Relaxed point defects in Zn2SnSiP4 (I-4)

Each is one defect in a periodic cell, named by the atoms that it adds and removes. Nearby atoms may have rearranged, and its site needn't be the most stable one. Unless it was free, the lattice is the bulk crystal's, which may come from another functional.

One interstitial Si atom (P24Si7Sn6Zn12, charge +4), loosely relaxed in r2SCAN+rVV10:
49
Lattice="2.7473 -8.2418 -5.4342 2.7473 8.2418 -5.4342 8.2418 -2.7473 5.4342" pbc="T T T"
Zn 5.665 -2.707 -8.158
Si 8.212 -0.022 -8.149
P 6.956 -4.173 -6.867
P 9.515 -1.413 -6.912
P 3.977 -1.281 -6.9
P 6.954 1.385 -6.919
P 3.999 4.16 -6.912
Sn 5.456 -5.573 -5.451
Zn 8.131 -2.706 -5.541
Zn 2.887 2.714 -5.535
Zn 8.175 2.765 -5.453
Zn 13.702 -2.737 -5.431
Zn 2.733 -2.793 -5.318
Sn 10.816 -0.011 -5.331
Sn 5.615 0.05 -5.322
P 6.847 -7.074 -4.038
P 4.145 -4.041 -4.008
P 6.931 -1.539 -3.954
P 12.394 -1.408 -4.025
P 4.064 1.473 -3.983
P 9.53 1.56 -3.975
P 6.826 4.007 -4.016
P 4.107 7.014 -4.038
P 9.75 -4.082 -3.895
Si 5.464 2.756 -2.761
Zn 8.206 5.452 -2.778
Zn 8.038 -5.581 -2.733
Zn 2.73 -5.446 -2.716
Si 5.495 -2.776 -2.723
Si 11.012 -2.545 -2.702
Zn 2.763 -0.07 -2.746
Zn 8.217 0.036 -2.728
Si 10.977 -5.502 -2.645
P 9.725 -6.982 -1.489
P 4.253 -1.385 -1.49
P 1.268 1.263 -1.481
P 6.655 1.326 -1.502
P 9.766 4.194 -1.513
P 6.726 -4.159 -1.45
P 9.673 -1.283 -1.429
Sn 8.23 2.747 -0.28
Sn 8.229 -2.777 -0.038
Sn 2.748 -2.723 -0.034
Zn 5.479 -0.052 -0.027
P 9.607 -4.24 1.411
P 6.809 -1.332 1.383
P 9.462 1.325 1.524
Si 8.235 -5.478 2.687
Si 8.196 -0.211 2.7

One interstitial Si atom (P24Si7Sn6Zn12, charge +2), relaxed in r2SCAN+rVV10:
49
Lattice="2.7473 -8.2418 -5.4342 2.7473 8.2418 -5.4342 8.2418 -2.7473 5.4342" pbc="T T T"
Zn 5.492 -0.015 -10.839
Zn 5.643 -2.733 -8.134
Si 8.24 -0.009 -8.126
Zn 5.499 2.745 -8.138
P 6.995 -4.141 -6.873
P 3.993 -1.355 -6.876
P 9.514 -1.408 -6.896
P 6.992 1.388 -6.878
P 4.017 4.133 -6.905
Zn 8.207 -2.724 -5.476
Zn 2.808 2.77 -5.475
Sn 5.486 -5.514 -5.439
Sn 5.553 0.041 -5.374
Sn 10.914 -0.025 -5.372
Zn 8.227 2.75 -5.421
Zn 2.765 -2.775 -5.304
P 6.855 -7.018 -4.002
P 4.145 -4.039 -3.954
P 9.664 -4.008 -3.966
P 6.902 -1.513 -3.98
P 12.389 -1.469 -3.99
P 4.071 1.495 -3.999
P 9.583 1.515 -3.967
P 6.864 4.009 -4.002
P 4.135 6.992 -4
Si 5.475 2.756 -2.756
Zn 8.086 -5.507 -2.72
Si 10.984 -5.491 -2.748
Si 5.498 -2.739 -2.704
Si 10.992 -2.611 -2.679
Zn 2.755 -0.022 -2.72
Zn 8.223 0.008 -2.727
P 4.254 -1.346 -1.462
P 6.678 1.324 -1.512
P 9.794 4.194 -1.529
P 9.739 -6.889 -1.448
P 6.729 -4.126 -1.436
P 9.702 -1.294 -1.421
P 1.273 1.306 -1.434
Sn 8.246 2.762 -0.272
Sn 8.245 -2.756 -0.017
Sn 2.762 -2.733 -0.027
Zn 5.49 -0.001 0.009
P 9.627 -4.226 1.438
P 6.854 -1.272 1.412
P 9.572 1.29 1.464
Si 8.264 -5.49 2.691
Zn 5.489 -2.743 2.661
Si 8.24 -0.124 2.738

One interstitial Si atom (P24Si7Sn6Zn12, charge +3, atomic moments summing to 0.5 μB), relaxed in r2SCAN+rVV10:
49
Lattice="2.7473 -8.2418 -5.4342 2.7473 8.2418 -5.4342 8.2418 -2.7473 5.4342" pbc="T T T"
Zn 5.644 -2.726 -8.156
Si 8.219 -0.022 -8.144
Zn 5.477 2.76 -8.15
P 6.967 -4.16 -6.874
P 9.502 -1.419 -6.906
P 3.973 -1.32 -6.893
P 6.967 1.38 -6.906
P 3.996 4.137 -6.915
Zn 8.176 -2.738 -5.499
Zn 2.828 2.749 -5.496
Sn 5.463 -5.546 -5.449
Zn 13.712 -2.75 -5.425
Sn 5.578 0.039 -5.356
Sn 10.854 -0.022 -5.363
Zn 8.191 2.758 -5.45
Zn 2.745 -2.784 -5.316
P 6.845 -7.048 -4.023
P 4.134 -4.046 -3.983
P 6.906 -1.536 -3.975
P 12.379 -1.442 -4.017
P 4.06 1.477 -3.999
P 9.544 1.533 -3.981
P 6.833 4.001 -4.018
P 4.111 7 -4.025
P 9.7 -4.046 -3.942
Si 5.459 2.751 -2.763
Zn 8.205 5.464 -2.777
Zn 8.064 -5.544 -2.736
Si 10.978 -5.5 -2.71
Si 5.486 -2.762 -2.717
Si 10.991 -2.579 -2.694
Zn 2.754 -0.052 -2.741
Zn 8.207 0.015 -2.737
P 9.733 -6.935 -1.472
P 6.724 -4.146 -1.453
P 4.246 -1.368 -1.477
P 1.267 1.281 -1.465
P 6.657 1.32 -1.512
P 9.772 4.189 -1.525
P 9.678 -1.288 -1.429
Sn 8.23 2.748 -0.284
Sn 8.229 -2.77 -0.032
Sn 2.743 -2.734 -0.038
Zn 5.48 -0.032 -0.008
P 9.608 -4.238 1.421
P 6.822 -1.312 1.399
P 9.514 1.296 1.482
Si 8.239 -5.491 2.682
Si 8.211 -0.171 2.716

One interstitial Si atom (P24Si7Sn6Zn12, charge +1, atomic moments summing to 0.5 μB), relaxed in r2SCAN+rVV10:
49
Lattice="2.7473 -8.2418 -5.4342 2.7473 8.2418 -5.4342 8.2418 -2.7473 5.4342" pbc="T T T"
Zn 5.482 -0.021 -10.821
Zn 5.638 -2.758 -8.144
Si 8.237 -0.007 -8.109
Zn 5.513 2.731 -8.13
P 6.988 -4.134 -6.855
P 3.997 -1.407 -6.944
P 9.503 -1.4 -6.867
P 6.993 1.378 -6.853
P 4.028 4.142 -6.915
Zn 8.18 -2.712 -5.46
Zn 2.831 2.775 -5.473
Sn 5.476 -5.521 -5.437
Zn 2.78 -2.779 -5.367
Sn 5.504 0.007 -5.369
Sn 10.953 0.003 -5.374
Zn 8.226 2.748 -5.404
P 6.853 -7.016 -3.991
P 4.133 -4.033 -3.96
P 9.637 -3.993 -3.974
P 12.383 -1.477 -3.975
P 4.078 1.523 -3.972
P 6.859 4.012 -3.989
P 4.135 6.988 -3.989
P 6.914 -1.503 -3.946
P 9.576 1.511 -3.948
Si 10.984 -5.493 -2.835
Zn 8.079 -5.488 -2.713
Si 5.5 -2.74 -2.707
Si 10.998 -2.637 -2.687
Zn 2.753 -0.013 -2.721
Zn 8.233 0.011 -2.697
Si 5.469 2.768 -2.73
P 9.742 -6.864 -1.517
P 4.254 -1.344 -1.465
P 6.681 1.333 -1.496
P 9.805 4.201 -1.541
P 6.712 -4.12 -1.419
P 9.726 -1.299 -1.419
P 1.257 1.297 -1.428
Sn 8.257 2.776 -0.27
Sn 8.256 -2.756 -0.022
Sn 2.765 -2.726 -0.022
Zn 5.491 -0.001 0.019
P 9.648 -4.239 1.417
P 6.852 -1.288 1.413
P 9.585 1.263 1.44
Si 8.269 -5.485 2.677
Zn 5.471 -2.73 2.681
Si 8.242 -0.119 2.721

One interstitial Sn atom (P24Si6Sn7Zn12, charge +4), loosely relaxed in r2SCAN+rVV10:
49
Lattice="2.7473 -8.2418 -5.4342 2.7473 8.2418 -5.4342 8.2418 -2.7473 5.4342" pbc="T T T"
Zn 5.605 -2.746 -8.215
Si 8.317 -0.173 -8.103
Zn 5.459 2.691 -8.14
P 7.146 -4.056 -6.971
P 9.657 -1.482 -6.913
P 4.107 -1.435 -6.913
P 4.107 4.092 -6.879
P 7.066 1.189 -6.802
Sn 5.56 -5.405 -5.687
Zn 2.769 -2.669 -5.468
Zn 8.285 -2.712 -5.469
Sn 11.028 -0.078 -5.394
Zn 8.335 2.653 -5.372
Zn 2.833 2.76 -5.439
Sn 5.43 -0.045 -5.341
P 9.803 -3.919 -4.119
P 6.836 -7.008 -4.046
P 4.247 -3.943 -4.046
P 12.476 -1.549 -4.006
P 7.014 -1.428 -4.017
P 4.157 1.531 -3.958
P 9.734 1.47 -3.974
P 7.005 3.987 -4.032
P 4.224 6.95 -4.048
Si 5.624 -2.618 -2.768
Si 5.625 2.75 -2.763
Zn 5.325 -5.51 -2.717
Sn 8.436 -5.484 -2.744
Si 11.111 -2.734 -2.667
Zn 2.844 0.012 -2.711
Zn 8.334 0.03 -2.708
P 4.329 -1.347 -1.463
P 9.826 -1.343 -1.468
P 1.303 1.332 -1.482
P 6.838 1.375 -1.469
P 9.887 4.125 -1.483
P 9.894 -6.974 -1.365
P 6.829 -4.032 -1.39
Zn 5.656 -0.029 -0.073
Sn 8.407 2.712 -0.096
Sn 2.871 -2.78 -0.033
Zn 0.106 -0.028 -0.006
Sn 8.426 -2.663 0.091
P 9.72 1.267 1.431
P 9.742 -4.234 1.472
P 6.91 -1.253 1.453
Si 8.361 -0.028 2.648
Si 8.372 -5.514 2.714
Zn 5.637 -2.831 2.681

One interstitial Sn atom (P24Si6Sn7Zn12, charge +2), loosely relaxed in r2SCAN+rVV10:
49
Lattice="2.7473 -8.2418 -5.4342 2.7473 8.2418 -5.4342 8.2418 -2.7473 5.4342" pbc="T T T"
Zn 5.496 -0.001 -10.861
Zn 5.446 -2.798 -8.112
Si 8.101 -0.101 -8.127
P 7.009 -4.114 -6.875
P 9.477 -1.394 -6.896
P 4.024 -1.342 -6.885
P 6.988 1.41 -6.904
P 3.985 4.115 -6.923
Sn 5.414 -5.484 -5.558
Zn 2.798 -2.658 -5.401
Zn 8.235 -2.738 -5.424
Sn 5.518 0.027 -5.435
Sn 10.928 -0.001 -5.407
Zn 8.238 2.734 -5.432
Zn 2.775 2.779 -5.432
Sn 5.435 5.476 -5.441
P 6.435 -7.417 -4.403
Sn 8.736 -6.646 -3.97
P 4.121 -4.032 -4.045
P 9.774 -3.828 -3.998
P 6.897 -1.477 -3.998
P 12.441 -1.406 -4.018
P 4.116 1.501 -4.006
P 9.587 1.514 -3.986
P 6.865 4.01 -4.023
P 3.989 6.892 -3.972
Si 5.518 -2.794 -2.822
Zn 2.726 0.012 -2.817
Si 5.49 2.765 -2.751
Zn 2.765 -5.447 -2.73
Si 11.108 -2.607 -2.69
Zn 8.267 -0.002 -2.749
Zn 8.179 5.489 -2.741
Zn 8.811 -4.795 -2.065
P 4.121 -1.519 -1.647
P 1.226 1.306 -1.521
P 6.784 1.403 -1.493
P 9.771 4.205 -1.529
P 6.723 -4.085 -1.408
P 9.751 -1.298 -1.445
P 9.795 -6.901 -1.346
Zn 5.485 -0.277 -0.403
Sn 8.219 -2.636 0.005
Sn 8.369 2.809 -0.044
P 9.574 -4.204 1.392
P 6.766 -1.197 1.442
P 9.632 1.235 1.458
Si 8.243 -5.477 2.691
Si 8.257 -0.022 2.706

One interstitial Sn atom (P24Si6Sn7Zn12, charge +3, atomic moments summing to 0.5 μB), relaxed in r2SCAN+rVV10:
49
Lattice="2.7473 -8.2418 -5.4342 2.7473 8.2418 -5.4342 8.2418 -2.7473 5.4342" pbc="T T T"
Zn 5.599 -2.763 -8.213
Zn 5.486 2.71 -8.153
Si 8.317 -0.152 -8.115
P 7.133 -4.069 -6.957
P 9.642 -1.467 -6.902
P 4.116 -1.429 -6.919
P 4.113 4.102 -6.891
P 7.058 1.218 -6.819
Sn 5.546 -5.431 -5.677
Zn 2.804 -2.666 -5.463
Zn 8.297 -2.733 -5.451
Zn 2.845 2.748 -5.463
Sn 5.463 -0.054 -5.353
Sn 11.064 -0.074 -5.413
Zn 8.304 2.66 -5.35
P 9.815 -3.942 -4.112
P 6.854 -6.988 -4.021
P 4.222 -3.94 -4.028
P 6.989 -1.465 -3.998
P 12.486 -1.541 -4.004
P 4.172 1.523 -3.98
P 9.742 1.466 -3.993
P 6.988 3.998 -4.012
P 4.211 6.945 -4.033
Si 5.613 2.75 -2.755
Zn 5.387 -5.49 -2.739
Si 11.12 -2.74 -2.685
Si 5.55 -2.593 -2.72
Zn 2.832 0.017 -2.738
Zn 8.341 0.013 -2.737
Sn 8.481 -5.49 -2.626
P 9.83 -1.357 -1.48
P 1.315 1.301 -1.5
P 6.848 1.367 -1.485
P 9.882 4.124 -1.49
P 6.718 -4.011 -1.38
P 4.284 -1.276 -1.444
P 10.006 -7.038 -1.338
Sn 8.405 2.706 -0.096
Sn 2.867 -2.762 -0.03
Sn 8.379 -2.685 0.039
Zn 0.108 -0.032 -0.007
Zn 5.633 0.023 -0.045
P 9.729 -4.229 1.433
P 6.911 -1.246 1.431
P 9.729 1.246 1.416
Si 8.382 -0.062 2.641
Si 8.374 -5.508 2.698
Zn 5.63 -2.806 2.689

One interstitial Sn atom (P24Si6Sn7Zn12, charge +1, atomic moments summing to 0.5 μB), loosely relaxed in r2SCAN+rVV10:
49
Lattice="2.7473 -8.2418 -5.4342 2.7473 8.2418 -5.4342 8.2418 -2.7473 5.4342" pbc="T T T"
Zn 5.424 -2.841 -8.064
Si 8.073 -0.102 -8.135
P 9.486 -1.372 -6.908
P 4.035 -1.332 -6.861
P 6.993 1.42 -6.89
P 4.002 4.142 -6.891
P 7.015 -4.139 -6.825
Sn 5.398 -5.547 -5.542
Zn 13.73 -2.75 -5.427
Zn 2.815 -2.706 -5.412
Zn 8.269 -2.718 -5.426
Sn 5.53 0.032 -5.414
Zn 8.244 2.746 -5.419
Zn 2.787 2.792 -5.416
Sn 5.452 5.541 -5.426
Sn 8.435 -6.584 -4.037
P 4.162 -4.042 -4.029
P 9.801 -3.765 -3.961
P 6.918 -1.472 -3.989
P 12.476 -1.366 -4.013
P 4.122 1.506 -3.989
P 9.613 1.515 -3.99
P 6.858 4.028 -4.024
P 3.93 6.856 -3.931
Si 5.533 -2.779 -2.808
Zn 2.714 0.032 -2.786
Zn 2.779 -5.413 -2.705
Si 11.147 -2.578 -2.68
Zn 8.31 -0.009 -2.748
Si 5.496 2.779 -2.745
Zn 8.197 5.493 -2.745
Zn 8.689 -4.834 -2.219
P 4.171 -1.462 -1.629
P 1.165 1.339 -1.553
P 6.83 1.43 -1.535
P 9.735 4.18 -1.491
P 9.774 -6.84 -1.404
P 6.716 -4.051 -1.383
P 9.777 -1.3 -1.42
Zn 5.714 -0.328 -0.445
Sn 8.222 -8.215 -0.001
Sn 8.287 -2.703 0.03
Sn 8.31 2.805 0.027
P 3.528 0.572 0.84
P 9.635 -4.254 1.428
P 6.808 -1.248 1.409
P 9.62 1.232 1.461
Si 8.245 -5.472 2.717
Si 8.188 0.018 2.665

P in place of one Zn atom (P25Si6Sn6Zn11, charge +3), relaxed in r2SCAN+rVV10:
48
Lattice="2.7473 -8.2418 -5.4342 2.7473 8.2418 -5.4342 8.2418 -2.7473 5.4342" pbc="T T T"
Zn 5.413 -2.791 -8.143
P 6.965 -4.103 -6.91
P 4.011 -1.41 -6.872
P 9.418 -1.385 -6.933
P 6.956 1.415 -6.851
P 4.005 4.07 -6.899
Sn 5.516 -5.458 -5.381
Zn 2.751 -2.758 -5.426
Zn 8.203 -2.743 -5.436
Sn 5.478 -0.008 -5.411
Zn 2.756 2.714 -5.434
P 12.417 -1.516 -4.077
P 4.028 7.005 -4.066
P 6.886 -6.984 -3.994
P 4.118 -3.976 -3.982
P 9.584 -4 -4
P 6.885 -1.485 -3.984
P 4.098 1.494 -3.962
P 9.606 1.51 -3.951
P 6.879 4.017 -3.951
Si 5.455 -8.148 -2.722
Zn 2.812 -5.477 -2.729
Zn 8.227 -5.486 -2.718
Si 11 -2.828 -2.721
Si 5.521 -2.738 -2.709
Zn 2.783 -0.067 -2.734
Zn 8.252 -0.019 -2.729
Si 5.492 2.744 -2.702
P 9.737 -6.841 -1.461
P 6.755 -4.14 -1.454
P 9.794 -1.358 -1.506
P 6.786 1.369 -1.464
P 4.278 -1.342 -1.445
P 1.231 1.286 -1.388
P 9.762 4.175 -1.376
Sn 8.176 -8.188 -0.092
Sn 2.796 -2.782 -0.075
Sn 8.276 -2.75 -0.059
Zn 5.504 -5.466 0.014
Zn 5.522 0.021 0.003
Sn 8.211 2.694 0.088
P 9.644 -4.221 1.424
P 6.868 -1.288 1.407
P 9.626 1.171 1.477
Si 8.324 -5.489 2.703
Zn 5.473 -2.678 2.692
Si 8.161 -0.033 2.72
P 8.237 -2.749 5.426

Zn in place of one P atom (P23Si6Sn6Zn13, charge -1), relaxed in r2SCAN+rVV10:
48
Lattice="2.7473 -8.2418 -5.4342 2.7473 8.2418 -5.4342 8.2418 -2.7473 5.4342" pbc="T T T"
Zn 5.482 2.74 -8.156
Zn 5.483 -2.739 -8.146
P 6.992 -4.096 -6.945
P 3.993 -1.395 -6.885
P 9.496 -1.386 -6.891
P 7.002 1.377 -6.913
P 3.962 4.098 -6.901
Sn 5.552 -5.507 -5.486
Zn 8.256 -2.798 -5.47
Sn 5.458 0.025 -5.463
Zn 2.749 -2.771 -5.427
Zn 13.717 -2.734 -5.425
Sn 10.922 0.023 -5.398
Zn 8.21 2.757 -5.426
P 6.969 -7.019 -4.07
P 6.815 -1.568 -4.084
P 4.025 1.559 -4.119
P 6.831 4.086 -4.08
P 4.121 -4.06 -4.014
P 9.61 -3.96 -3.951
P 12.344 -1.474 -3.98
P 4.108 7.005 -3.992
P 9.475 1.466 -3.898
Si 5.463 2.784 -2.864
Si 5.537 -8.237 -2.759
Zn 2.74 0.042 -2.795
Zn 8.256 -5.489 -2.743
Si 5.472 -2.779 -2.743
Si 10.986 -2.748 -2.697
Zn 8.181 -0.278 -2.722
Si 10.923 2.742 -2.68
Zn 8.23 5.42 -2.674
Zn 6.675 1.279 -1.62
P 6.74 -4.152 -1.463
P 4.245 -1.329 -1.525
P 9.711 -6.869 -1.431
P 9.733 -1.395 -1.434
P 1.262 1.345 -1.441
P 9.708 4.096 -1.37
Sn 2.711 -2.681 -0.088
Sn 8.252 -2.791 0
Zn 5.629 -0.226 0.007
Zn 10.869 0.076 -0.022
Sn 8.077 2.671 -0.007
P 9.599 -4.292 1.46
P 6.908 -1.361 1.537
P 9.587 1.304 1.498
Si 8.262 -0.001 2.745

Zn in place of one P atom (P23Si6Sn6Zn13, charge -3), relaxed in r2SCAN+rVV10:
48
Lattice="2.7473 -8.2418 -5.4342 2.7473 8.2418 -5.4342 8.2418 -2.7473 5.4342" pbc="T T T"
Zn 5.458 -2.734 -8.199
Zn 5.463 2.736 -8.153
Si 8.229 0.015 -8.133
P 6.955 -4.05 -6.96
P 3.996 -1.403 -6.893
P 9.496 -1.37 -6.878
P 6.941 1.376 -6.861
P 3.949 4.099 -6.917
Sn 5.579 -5.491 -5.468
Zn 8.257 -2.805 -5.456
Zn 2.761 -2.773 -5.428
Sn 5.438 0.005 -5.412
Zn 8.177 2.755 -5.379
P 4.004 1.547 -4.087
P 6.9 -7.021 -3.981
P 4.132 -4.042 -3.988
P 9.655 -4.032 -4.021
P 6.864 -1.55 -4.048
P 12.341 -1.494 -3.985
P 6.788 4.048 -4.008
P 4.117 7.003 -4.003
P 9.539 1.457 -3.947
Zn 8.276 -5.484 -2.757
Zn 2.769 0.017 -2.756
Si 5.419 2.732 -2.756
Si 5.495 -2.751 -2.717
Si 10.963 -2.789 -2.724
Zn 8.231 -0.102 -2.705
Si 10.936 2.761 -2.704
Zn 8.229 5.428 -2.678
Zn 6.579 1.156 -1.639
P 9.784 -6.871 -1.48
P 9.731 -1.408 -1.496
P 4.276 -1.317 -1.458
P 6.733 -4.164 -1.44
P 1.288 1.356 -1.432
P 9.741 4.111 -1.384
Sn 8.07 2.53 -0.193
Sn 2.733 -2.716 -0.085
Zn 10.88 0.025 -0.062
Zn 10.986 -10.974 0.003
Sn 8.236 -8.19 0.002
Sn 8.238 -2.75 -0.014
Zn 5.564 -0.046 0.073
P 9.612 -4.266 1.441
P 9.596 1.283 1.423
P 6.881 -1.321 1.52
Si 8.3 -0.008 2.709

Zn in place of one P atom (P23Si6Sn6Zn13, charge -2, atomic moments summing to 0.5 μB), loosely relaxed in r2SCAN+rVV10:
48
Lattice="2.7473 -8.2418 -5.4342 2.7473 8.2418 -5.4342 8.2418 -2.7473 5.4342" pbc="T T T"
Zn 5.468 -2.741 -8.166
Zn 5.475 2.741 -8.156
P 6.97 -4.077 -6.948
P 3.995 -1.398 -6.888
P 9.493 -1.38 -6.887
P 6.97 1.378 -6.885
P 3.954 4.096 -6.912
Sn 5.558 -5.496 -5.469
Zn 8.252 -2.801 -5.461
Zn 2.751 -2.767 -5.429
Zn 13.726 -2.739 -5.428
Sn 5.449 0.013 -5.434
Sn 10.958 0.031 -5.426
Zn 8.197 2.76 -5.409
P 6.847 -1.551 -4.061
P 4.014 1.548 -4.1
P 6.926 -7.018 -4.018
P 4.124 -4.042 -4
P 9.632 -3.993 -3.987
P 12.346 -1.484 -3.986
P 6.807 4.055 -4.04
P 4.111 6.998 -3.993
P 9.531 1.468 -3.945
Zn 8.266 -5.482 -2.751
Zn 2.755 0.03 -2.765
Si 5.441 2.747 -2.798
Si 5.503 -8.231 -2.727
Si 5.487 -2.759 -2.731
Si 10.978 -2.768 -2.712
Zn 8.229 -0.163 -2.732
Si 10.937 2.757 -2.698
Zn 8.226 5.421 -2.68
Zn 6.626 1.196 -1.617
P 9.747 -6.869 -1.458
P 6.739 -4.153 -1.453
P 9.728 -1.403 -1.475
P 4.255 -1.332 -1.483
P 1.27 1.355 -1.434
P 9.725 4.103 -1.383
Sn 2.716 -2.708 -0.079
Sn 8.073 2.609 -0.099
Sn 8.244 -2.765 -0.008
Zn 10.875 0.04 -0.047
Zn 5.577 -0.138 0.055
P 9.61 -4.269 1.45
P 6.892 -1.342 1.528
P 9.596 1.292 1.455
Si 8.281 -0.002 2.721

Zn in place of one Si atom (P24Si5Sn6Zn13, charge -2), relaxed in r2SCAN+rVV10:
48
Lattice="2.7473 -8.2418 -5.4342 2.7473 8.2418 -5.4342 8.2418 -2.7473 5.4342" pbc="T T T"
Zn 5.516 -2.763 -8.111
Si 8.237 0.001 -8.147
Zn 5.482 2.744 -8.132
P 3.994 -1.408 -6.909
P 9.495 -1.393 -6.886
P 6.985 1.376 -6.871
P 3.996 4.121 -6.871
P 6.959 -4.059 -6.838
Sn 5.508 -5.441 -5.446
Zn 2.744 -2.751 -5.425
Zn 8.199 -2.738 -5.418
Sn 5.436 0.009 -5.433
Sn 10.98 -0.001 -5.442
Zn 2.75 8.228 -5.425
P 6.863 -6.986 -3.993
P 4.095 -4.005 -3.959
P 9.632 -4.007 -4.026
P 6.857 -1.462 -3.983
P 12.362 -1.496 -3.982
P 4.064 1.462 -4.035
P 9.594 1.488 -3.997
P 6.93 4.037 -4.024
P 4.122 6.971 -3.986
Zn 8.264 -5.493 -2.766
Zn 2.75 0.007 -2.784
Si 10.981 -2.77 -2.718
Si 5.486 -2.72 -2.717
Zn 8.222 0.006 -2.691
Zn 5.495 2.743 -2.709
Si 10.974 2.737 -2.711
P 9.74 -6.864 -1.459
P 6.772 -4.126 -1.499
P 9.722 -1.375 -1.49
P 4.239 -1.329 -1.459
P 6.788 1.303 -1.409
P 1.271 1.353 -1.431
P 9.727 4.112 -1.433
Zn 5.503 -5.442 -0.018
Sn 2.802 -2.754 0.006
Sn 8.235 -2.744 -0.014
Zn 5.541 -0.007 0.027
Zn 10.984 -0.044 -0.016
Sn 8.243 2.671 -0.009
P 9.597 -4.252 1.446
P 6.888 -1.272 1.489
P 9.663 1.246 1.467
Zn 5.494 -2.771 2.691
Si 8.281 -0.006 2.728

Zn in place of one Sn atom (P24Si6Sn5Zn13, charge -2), relaxed in r2SCAN+rVV10:
48
Lattice="2.7473 -8.2418 -5.4342 2.7473 8.2418 -5.4342 8.2418 -2.7473 5.4342" pbc="T T T"
Zn 5.498 -0.002 -10.854
Zn 5.457 -2.697 -8.105
Si 8.211 0.041 -8.108
Zn 5.555 2.696 -8.115
P 6.997 -4.1 -6.892
P 9.493 -1.385 -6.888
P 4.01 4.096 -6.89
P 4.07 -1.299 -6.807
P 6.916 1.283 -6.804
Zn 2.795 -2.709 -5.458
Zn 8.205 2.702 -5.478
Sn 5.494 -5.479 -5.448
Zn 8.205 -2.712 -5.391
Zn 5.489 -0.008 -5.432
Sn 10.988 -0.011 -5.433
Zn 2.788 2.712 -5.392
P 6.787 -1.43 -4.064
P 4.202 1.424 -4.07
P 6.866 -6.988 -3.99
P 4.115 -4.008 -3.979
P 9.611 -3.993 -3.987
P 12.369 -1.495 -3.973
P 9.602 1.488 -3.99
P 6.876 3.987 -3.992
P 4.129 6.984 -3.982
Si 5.536 -2.717 -2.758
Zn 8.201 -0.059 -2.771
Zn 2.795 0.043 -2.778
Si 5.447 2.718 -2.756
Zn 8.24 -5.494 -2.725
Si 11.023 -2.787 -2.671
Si 10.995 2.736 -2.717
Zn 8.23 5.486 -2.722
P 6.738 -4.138 -1.455
P 4.245 -1.366 -1.464
P 9.742 -1.353 -1.46
P 1.259 1.354 -1.46
P 6.743 1.359 -1.471
P 9.743 -6.856 -1.443
P 9.735 4.12 -1.445
Sn 8.253 -2.756 -0.023
Sn 2.756 -2.748 -0.01
Zn 5.492 0.002 -0.002
Sn 8.221 2.734 0
P 9.626 -4.241 1.449
P 6.868 -1.266 1.442
P 9.633 1.261 1.452
Si 8.247 0.003 2.717

Zn in place of one Sn atom (P24Si6Sn5Zn13, charge -1, atomic moments summing to 0.6 μB), relaxed in r2SCAN+rVV10:
48
Lattice="2.7473 -8.2418 -5.4342 2.7473 8.2418 -5.4342 8.2418 -2.7473 5.4342" pbc="T T T"
Zn 5.497 -0.002 -10.856
Zn 5.458 -2.698 -8.114
Si 8.216 0.038 -8.129
Zn 5.549 2.701 -8.119
P 6.987 -4.099 -6.893
P 9.489 -1.382 -6.885
P 4.012 4.09 -6.882
P 4.057 -1.302 -6.808
P 6.934 1.293 -6.811
Zn 2.786 -2.712 -5.463
Zn 5.5 -0.001 -5.493
Zn 8.208 2.71 -5.478
Sn 5.493 -5.48 -5.446
Zn 8.196 -2.701 -5.412
Zn 2.798 2.697 -5.405
P 6.872 -6.983 -3.991
P 4.105 -4.009 -3.978
P 9.594 -3.99 -3.988
P 12.373 -1.491 -3.973
P 6.785 -1.408 -4.038
P 4.207 1.391 -4.042
P 9.604 1.486 -3.991
P 6.88 3.988 -3.983
P 4.119 6.983 -3.981
Si 5.518 -2.719 -2.75
Zn 2.781 0.03 -2.751
Zn 8.21 -0.039 -2.76
Zn 8.238 -5.493 -2.725
Si 11.019 -2.781 -2.69
Si 5.463 2.719 -2.747
Si 10.996 2.735 -2.718
Zn 8.233 5.486 -2.719
P 6.74 -4.139 -1.454
P 9.745 -1.358 -1.453
P 6.744 1.35 -1.458
P 1.254 1.355 -1.453
P 9.747 -6.852 -1.449
P 4.24 -1.365 -1.45
P 9.739 4.125 -1.446
Sn 8.248 -8.247 -0.007
Sn 2.753 -2.753 -0.002
Sn 8.251 -2.761 -0.022
Zn 5.492 -0.004 0.005
Sn 8.228 2.74 -0.012
P 6.867 -1.271 1.445
P 9.63 -4.242 1.455
P 9.644 1.258 1.453
Si 8.249 -0.001 2.711

Si in place of one Zn atom (P24Si7Sn6Zn11, charge +2), relaxed in r2SCAN+rVV10:
48
Lattice="2.7473 -8.2418 -5.4342 2.7473 8.2418 -5.4342 8.2418 -2.7473 5.4342" pbc="T T T"
Zn 5.448 -2.769 -8.157
P 6.973 -4.101 -6.903
P 4.008 -1.403 -6.884
P 9.449 -1.386 -6.916
P 6.961 1.41 -6.871
P 4.007 4.078 -6.896
Sn 5.515 -5.468 -5.399
Zn 2.75 -2.752 -5.429
Zn 8.22 -2.743 -5.432
Sn 5.484 -0.006 -5.426
Zn 2.753 2.726 -5.43
P 12.399 -1.517 -4.064
P 6.882 -6.986 -3.988
P 4.117 -3.985 -3.987
P 9.594 -4.005 -3.996
P 6.884 -1.484 -3.985
P 4.105 1.49 -3.972
P 9.61 1.505 -3.958
P 6.874 4.012 -3.963
P 4.068 7.001 -4.044
Si 5.469 -8.18 -2.716
Zn 2.781 -5.485 -2.745
Zn 8.229 -5.489 -2.718
Si 10.997 -2.798 -2.723
Si 5.515 -2.741 -2.715
Zn 2.766 -0.041 -2.728
Zn 8.25 -0.014 -2.722
Si 5.491 2.744 -2.706
P 9.736 -6.845 -1.459
P 6.748 -4.141 -1.452
P 4.264 -1.351 -1.451
P 9.776 -1.361 -1.484
P 6.768 1.361 -1.459
P 1.237 1.317 -1.406
P 9.753 4.154 -1.397
Sn 8.195 -8.202 -0.062
Sn 2.78 -2.774 -0.056
Zn 5.497 -5.481 0.014
Sn 8.263 -2.75 -0.041
Zn 5.508 0.009 0.003
Sn 8.217 2.706 0.053
P 9.637 -4.227 1.433
P 6.864 -1.279 1.423
P 9.625 1.203 1.467
Si 8.301 -5.491 2.713
Zn 5.482 -2.708 2.7
Si 8.189 -0.021 2.718
Si 8.244 -2.754 5.423
